Relaxed structures from a DFT study of interstitial F in amorphous In-Ga oxide (In:Ga = 2:1)

They can include metastable forms and reference structures, such as a clean host or a free molecule. Learned potentials proposed many of the starting structures, and made any amorphous part.

A periodic cell (FGa24In48O108, charge -1), relaxed in r2SCAN:
181
Lattice="13.2072 0 0 0 13.2072 0 0 0 13.2072" pbc="T T T"
In 2.741 8.231 0.016
O 4.336 11.943 0.097
O 4.775 7.703 0.214
Ga 1.496 0.326 0.344
O 12.931 0.975 0.315
O 12.939 3.907 0.262
O 9.676 11.428 0.284
In 5.358 5.72 0.389
In 1.637 5.103 0.526
O 0.697 8.984 0.522
O 3.776 4.188 0.648
Ga 11.393 4.845 0.707
In 11.222 12.795 0.781
O 6.523 9.779 0.99
O 9.915 1.159 1.05
In 7.813 11.378 1.155
In 6.988 2.846 1.32
O 12.046 6.467 1.313
O 1.711 11.944 1.373
O 2.397 6.817 1.528
Ga 3.443 11.242 1.485
O 5.195 1.731 1.738
O 6.622 4.812 1.725
O 8.859 7.335 1.785
In 0.06 10.591 1.757
O 3.442 9.445 1.885
O 1.819 1.327 1.998
In 13.003 2.484 1.954
O 11.19 3.795 2.191
In 3.342 2.892 2.283
O 1.391 3.985 2.345
In 5.416 8.892 2.397
O 11.96 11.951 2.531
O 7.152 12.588 2.703
Ga 9.478 8.728 2.833
O 8.878 10.396 2.802
In 7.654 6.133 3.023
Ga 11.988 6.912 3.048
In 9.651 1.463 3.089
O 5.718 7.01 3.073
O 3.93 12.136 3.093
O 7.688 2.167 3.167
O 11.297 8.629 3.178
Ga 2.426 0.098 3.289
In 2.206 8.177 3.278
O 11.772 1.512 3.369
O 0.857 9.755 3.423
In 5.772 0.709 3.508
F 8.922 4.553 3.535
O 0.447 6.91 3.735
O 3.594 1.415 3.985
O 3.613 4.193 3.962
In 1.555 5.183 4.134
O 6.278 9.883 4.101
In 11.123 3.922 4.284
O 10.943 6.016 4.292
In 8.086 11.628 4.302
O 8.62 7.862 4.391
In 12.07 12.863 4.415
O 1.071 12.905 4.453
O 9.641 13.057 4.499
In 4.821 5.872 4.597
O 13.146 3.774 4.702
O 2.965 6.769 4.715
O 3.406 9.514 4.727
In 12.609 9.349 4.796
O 6.859 5.282 4.928
In 4.728 11.136 4.985
O 5.893 2.147 5.126
O 9.742 2.648 5.146
In 7.703 3.254 5.149
Ga 7.242 8.875 5.346
O 6.343 12.67 5.271
Ga 10.035 7.106 5.448
O 11.68 11.043 5.434
In 3.925 2.827 5.615
O 8.346 10.267 5.979
O 11.274 8.281 6.12
O 0.866 8.454 6.05
In 1.869 0.262 6.249
O 3.747 12.666 6.209
O 11.896 0.626 6.287
O 6.338 7.619 6.312
Ga 2.572 9.084 6.26
In 9.8 0.746 6.445
O 2.002 2.339 6.365
Ga 0.589 3.512 6.39
O 4.412 4.802 6.486
O 1.241 5.265 6.45
Ga 6.141 0.859 6.606
Ga 7.242 5.952 6.752
O 8.987 6.55 6.828
O 7.883 1.46 6.943
O 5.483 10.372 6.898
In 10.498 10.345 6.994
O 7.512 4.064 7.172
O 11.57 5.608 7.206
In 12.977 7.124 7.17
In 2.897 6.047 7.396
O 2.195 10.535 7.38
O 4.835 2.075 7.487
O 3.591 8.047 7.509
O 9.417 12.106 7.672
O 12.747 3.027 7.794
In 7.386 11.293 7.758
In 4.053 11.568 7.985
O 0.938 13.01 8.013
O 5.972 12.853 8.108
In 5.566 8.505 8.239
O 12.368 10.197 8.162
In 12.401 1.029 8.269
In 5.404 4.1 8.284
Ga 0.664 11.206 8.311
O 10.225 1.556 8.467
O 6.425 6.042 8.461
O 10.035 9.003 8.547
In 8.498 2.813 8.642
Ga 11.831 4.408 8.561
In 10.043 6.798 8.597
O 1.392 7.175 8.609
O 7.306 9.451 8.704
O 3.764 5.265 9.105
O 11.993 7.394 9.146
O 10.099 4.502 9.245
In 5.047 1.116 9.424
In 2.495 8.882 9.385
O 4.23 10.011 9.42
O 6.485 2.719 9.542
O 11.924 12.729 9.63
Ga 11.758 9.221 9.655
O 3.403 12.752 9.651
In 9.819 13.041 9.798
O 1.304 10.508 9.87
O 12.841 4.836 10.028
O 8.241 11.74 10.107
In 8.726 9.494 10.165
O 3.645 2.433 10.311
O 0.223 1.669 10.418
In 0.458 6.732 10.446
O 8.974 7.141 10.361
O 5.465 7.63 10.364
In 7.093 6.198 10.471
Ga 4.065 6.366 10.542
In 2.216 0.94 10.653
O 10.66 10.291 10.741
O 8.581 1.518 10.751
O 8.035 4.347 10.769
O 2.63 7.42 11.031
Ga 9.855 4.426 11.142
O 5.537 13.158 11.062
O 12.917 8.691 11.164
In 4.153 11.271 11.213
Ga 12.528 0.212 11.284
Ga 7.202 2.742 11.367
O 6.098 10.53 11.394
Ga 7.048 12.131 11.428
In 13.179 3.437 11.492
O 4.868 5.088 11.594
O 10.912 3.038 11.717
O 10.768 0.245 11.846
O 0.979 12.655 11.76
Ga 3.819 3.459 11.932
O 1.998 4.031 11.904
In 0.733 10.458 11.865
O 8.453 9.192 12.202
O 2.759 10.033 12.172
Ga 9.707 1.737 12.443
O 5.636 2.611 12.394
In 6.313 8.736 12.369
O 0.426 6.392 12.467
O 10.276 5.522 12.583
O 7.132 6.682 12.555
Ga 10.591 10.185 12.566
O 2.935 1.163 12.669
In 9.157 7.299 12.87
O 8.279 2.865 12.963
O 12.282 11.082 13.039
In 5.117 0.631 13.08
Ga 12.609 7.768 13.143
O 7.189 12.933 13.064
O 10.912 8.485 13.193

A periodic cell (FGa24In48O108, charge -1), relaxed in HSE06:
181
Lattice="13.2072 0 0 0 13.2072 0 0 0 13.2072" pbc="T T T"
O 4.334 11.938 0.108
O 4.771 7.696 0.16
O 12.942 3.912 0.254
O 9.683 11.404 0.315
Ga 1.493 0.316 0.359
O 12.942 0.971 0.37
In 5.351 5.727 0.36
In 1.641 5.1 0.52
O 0.7 8.986 0.513
O 3.788 4.181 0.648
Ga 11.402 4.85 0.699
In 11.228 12.783 0.783
O 6.551 9.749 1.02
O 9.924 1.142 1.066
In 7.815 11.371 1.174
In 6.976 2.871 1.315
O 12.034 6.473 1.311
O 1.705 11.917 1.342
O 2.391 6.825 1.485
Ga 3.435 11.241 1.494
O 5.207 1.731 1.73
O 6.605 4.834 1.702
O 8.837 7.353 1.793
In 0.068 10.593 1.75
In 13.003 2.483 1.947
O 3.462 9.439 1.885
O 1.851 1.314 2.01
O 11.213 3.804 2.189
In 3.346 2.886 2.272
O 1.395 3.974 2.335
In 5.421 8.916 2.435
O 11.977 11.954 2.532
O 7.121 12.565 2.715
O 8.859 10.394 2.83
Ga 9.462 8.729 2.858
In 7.628 6.15 3.009
In 9.651 1.461 3.09
O 7.688 2.17 3.144
Ga 11.982 6.896 3.052
O 5.709 7.029 3.084
O 3.899 12.12 3.107
O 11.274 8.601 3.206
Ga 2.446 0.116 3.32
In 2.194 8.164 3.251
O 11.774 1.522 3.373
O 0.827 9.714 3.404
In 5.795 0.733 3.509
F 8.889 4.574 3.499
O 0.45 6.881 3.705
O 3.632 1.418 3.989
O 3.608 4.175 3.955
In 1.553 5.173 4.127
O 6.26 9.875 4.14
In 11.146 3.903 4.272
O 10.943 5.992 4.296
In 8.067 11.635 4.311
O 8.616 7.865 4.411
In 12.074 12.869 4.409
O 1.075 12.937 4.468
O 9.614 13.063 4.49
In 4.804 5.848 4.57
O 2.968 6.76 4.649
O 13.153 3.785 4.726
O 3.389 9.526 4.733
In 12.594 9.35 4.795
O 6.842 5.309 4.923
In 4.71 11.141 5
O 5.911 2.165 5.127
O 9.732 2.656 5.102
In 7.706 3.281 5.104
O 6.314 12.684 5.267
Ga 10.044 7.099 5.445
Ga 7.252 8.881 5.374
O 11.679 11.044 5.433
In 3.936 2.83 5.611
O 0.856 8.454 6.042
O 8.333 10.293 5.985
O 11.278 8.276 6.118
O 3.718 12.65 6.226
In 1.868 0.275 6.263
O 11.851 0.626 6.271
Ga 2.563 9.08 6.26
In 9.773 0.741 6.431
O 2.015 2.34 6.357
Ga 0.611 3.524 6.406
O 1.279 5.263 6.448
O 6.388 7.644 6.394
O 4.409 4.803 6.476
Ga 6.144 0.87 6.606
Ga 7.257 5.945 6.759
O 9.01 6.528 6.828
O 7.882 1.439 6.949
O 5.468 10.396 6.914
In 10.501 10.37 7.003
O 7.557 4.047 7.112
O 11.604 5.617 7.227
In 12.981 7.144 7.181
In 2.908 6.044 7.414
O 2.196 10.519 7.396
O 4.84 2.079 7.487
O 3.588 8.042 7.504
O 9.405 12.114 7.673
O 12.755 3.025 7.798
In 7.385 11.315 7.764
In 4.043 11.578 7.999
O 0.895 13.001 7.984
O 5.962 12.86 8.107
In 12.369 1.032 8.233
In 5.554 8.564 8.245
O 12.356 10.221 8.172
In 5.399 4.08 8.274
Ga 0.671 11.198 8.305
O 10.196 1.577 8.448
O 6.463 5.929 8.472
O 10.035 9.017 8.532
In 8.493 2.835 8.598
Ga 11.845 4.412 8.573
In 10.058 6.809 8.586
O 1.391 7.185 8.612
O 7.29 9.504 8.732
O 3.768 5.244 9.098
O 11.993 7.411 9.146
O 10.117 4.507 9.257
In 5.056 1.113 9.435
In 2.49 8.888 9.389
O 4.213 10.021 9.425
O 6.511 2.704 9.525
O 11.876 12.787 9.618
Ga 11.762 9.229 9.656
O 3.397 12.756 9.662
In 9.789 13.088 9.805
O 1.289 10.501 9.868
O 12.867 4.841 10.028
O 8.255 11.752 10.132
In 8.738 9.492 10.155
O 3.654 2.413 10.324
O 8.969 7.151 10.32
O 5.478 7.607 10.296
O 0.244 1.68 10.443
In 0.456 6.746 10.445
In 7.114 6.201 10.452
Ga 4.079 6.365 10.518
In 2.221 0.937 10.679
O 10.659 10.271 10.749
O 8.601 1.509 10.787
O 8.039 4.345 10.78
O 2.643 7.42 11.009
Ga 9.854 4.417 11.147
O 5.537 13.141 11.063
O 12.927 8.697 11.158
In 4.153 11.268 11.227
Ga 12.521 0.229 11.261
Ga 7.22 2.735 11.364
O 6.082 10.514 11.418
Ga 7.041 12.106 11.436
In 13.196 3.451 11.491
O 4.857 5.09 11.589
O 10.915 3.044 11.737
O 0.947 12.658 11.758
O 10.789 0.249 11.874
Ga 3.831 3.461 11.93
O 2.008 4.014 11.924
In 0.728 10.462 11.866
O 8.458 9.175 12.184
O 2.748 10.034 12.156
O 5.642 2.591 12.376
In 6.334 8.737 12.393
Ga 9.718 1.74 12.465
O 0.42 6.389 12.456
O 7.138 6.691 12.53
O 10.258 5.519 12.591
Ga 10.592 10.177 12.572
O 2.933 1.129 12.677
In 9.157 7.298 12.885
O 8.272 2.85 12.977
O 12.28 11.065 13.048
In 5.124 0.618 13.081
Ga 12.617 7.767 13.145
O 7.17 12.892 13.074
In 2.75 8.24 13.204
O 10.915 8.471 13.173
